Relaxed structures: P4/mmm FePt(100) on Cmcm NaAlF4(010)

2 cells of FePt(100) on 1 of NaAlF4(010), with [001] along [100]; the film is strained by −2.8% and −4.4% in the plane and +3.9% along its normal. The learned potential PET-MAD placed the film on the substrate, for up to three pairs of terminations. DFT then relaxed up to 6 Å on each side of the interface, with the rest of the substrate held and the rest of the film rigid, and the same atoms of each slab alone.

The interface (6 Al, 24 F, 10 Fe, 6 Na and 10 Pt atoms), relaxed in r2SCAN+rVV10:
56
Lattice="3.6063 0 0 0 5.2148 0 0 0 48" pbc="T T F"
F 3.605 0.036 6.645
Na 1.801 3.917 6.637
F 3.606 2.583 6.655
Al 3.606 1.304 7.86
F 1.802 1.302 7.954
F 3.604 2.602 9.166
F 0 5.211 9.158
Al 0.001 3.911 10.434
F 1.803 3.912 10.368
F 0 2.666 11.696
F 0 5.156 11.696
Na 1.803 1.304 12.05
Na 0 3.911 13.664
F 1.803 0.059 14.018
F 1.803 2.549 14.018
F 0 1.304 15.345
Al 1.803 1.304 15.282
F 1.803 0 16.548
F 1.803 2.607 16.548
F 0 3.911 17.752
Al 1.803 3.911 17.815
F 1.803 2.666 19.079
F 1.803 5.156 19.079
Na 0 1.304 19.433
Na 1.803 3.911 21.047
F 0 0.059 21.401
F 0 2.549 21.401
Al 0.001 1.304 22.663
F 1.804 1.304 22.726
F 3.606 2.608 23.936
F 3.606 5.214 23.936
F 1.803 3.911 25.14
Al 0 3.911 25.22
F 0 2.645 26.449
F 0 5.177 26.449
Na 1.803 1.304 26.646
Fe 0 2.649 28.921
Fe 0 5.174 28.921
Pt 1.803 1.304 30.044
Pt 1.803 3.911 30.126
Fe 0 0.006 31.512
Fe 0 2.602 31.512
Pt 1.803 1.304 32.921
Pt 1.803 3.911 32.939
Fe 0 0 34.309
Fe 0 2.608 34.309
Pt 1.803 1.304 35.726
Pt 1.803 3.911 35.726
Fe 0 0 37.143
Fe 0 2.608 37.143
Pt 1.803 1.304 38.56
Pt 1.803 3.911 38.56
Fe 0 0 39.978
Fe 0 2.608 39.978
Pt 1.803 1.304 41.395
Pt 1.803 3.911 41.395

The strained slab of P4/mmm FePt(100) alone (10 Fe and 10 Pt atoms), relaxed in r2SCAN+rVV10:
20
Lattice="3.6063 0 0 0 5.2148 0 0 0 25.92" pbc="T T F"
Fe 3.6 0.009 6.843
Fe 3.6 2.617 6.843
Pt 1.797 1.313 8.019
Pt 1.797 3.92 8.019
Fe 3.6 0.009 9.43
Fe 3.6 2.617 9.43
Pt 1.797 1.313 10.862
Pt 1.797 3.92 10.862
Fe 3.6 0.009 12.251
Fe 3.6 2.617 12.251
Pt 1.797 1.313 13.669
Pt 1.797 3.92 13.669
Fe 3.6 0.009 15.086
Fe 3.6 2.617 15.086
Pt 1.797 1.313 16.503
Pt 1.797 3.92 16.503
Fe 3.6 0.009 17.921
Fe 3.6 2.617 17.921
Pt 1.797 1.313 19.338
Pt 1.797 3.92 19.338

The interface (6 Al, 24 F, 10 Fe, 6 Na and 10 Pt atoms), relaxed in r2SCAN+rVV10:
56
Lattice="3.6063 0 0 0 5.2148 0 0 0 50.4" pbc="T T F"
F 3.605 0.036 7.48
F 3.606 2.583 7.49
Na 1.801 3.917 7.472
Al 3.606 1.304 8.695
F 1.802 1.302 8.79
F 3.604 2.602 10.001
F 0 5.211 9.993
F 1.803 3.912 11.204
Al 0.001 3.911 11.269
F 0 2.666 12.532
F 0 5.156 12.532
Na 1.803 1.304 12.885
Na 0 3.911 14.5
F 1.803 0.059 14.853
F 1.803 2.549 14.853
Al 1.803 1.304 16.117
F 0 1.304 16.181
F 1.803 0 17.384
F 1.803 2.607 17.384
F 0 3.911 18.587
Al 1.803 3.911 18.651
F 1.803 2.666 19.914
F 1.803 5.156 19.914
Na 0 1.304 20.268
Na 1.803 3.911 21.883
F 0 0.059 22.236
F 0 2.549 22.236
Al 0.002 1.304 23.499
F 1.806 1.303 23.568
F 3.604 2.613 24.766
F 3.603 5.214 24.771
F 1.801 3.912 25.982
Al 3.604 3.911 26.055
F 3.602 2.642 27.283
F 3.602 5.176 27.287
Na 1.796 1.302 27.528
Pt 3.573 2.61 29.962
Pt 3.573 5.205 29.962
Fe 1.769 1.3 31.25
Fe 1.769 3.907 31.272
Pt 3.572 2.602 32.734
Pt 3.572 5.211 32.733
Fe 1.768 1.299 34.146
Fe 1.768 3.907 34.145
Pt 3.571 2.603 35.523
Pt 3.571 5.211 35.523
Fe 1.768 1.3 36.941
Fe 1.768 3.907 36.941
Pt 3.571 2.603 38.358
Pt 3.571 5.211 38.358
Fe 1.768 1.3 39.776
Fe 1.768 3.907 39.776
Pt 3.571 2.603 41.193
Pt 3.571 5.211 41.193
Fe 1.768 1.3 42.61
Fe 1.768 3.907 42.61

The strained slab of P4/mmm FePt(100) alone (10 Fe and 10 Pt atoms), relaxed in r2SCAN+rVV10:
20
Lattice="3.6063 0 0 0 5.2148 0 0 0 25.92" pbc="T T F"
Pt 3.106 2.551 6.64
Pt 3.106 5.159 6.64
Fe 1.303 1.247 7.943
Fe 1.303 3.854 7.943
Pt 3.106 2.55 9.453
Pt 3.106 5.157 9.453
Fe 1.303 1.245 10.86
Fe 1.303 3.852 10.86
Pt 3.106 2.548 12.251
Pt 3.106 5.155 12.251
Fe 1.303 1.244 13.669
Fe 1.303 3.851 13.669
Pt 3.106 2.548 15.086
Pt 3.106 5.155 15.086
Fe 1.303 1.244 16.503
Fe 1.303 3.851 16.503
Pt 3.106 2.548 17.921
Pt 3.106 5.155 17.921
Fe 1.303 1.244 19.338
Fe 1.303 3.851 19.338
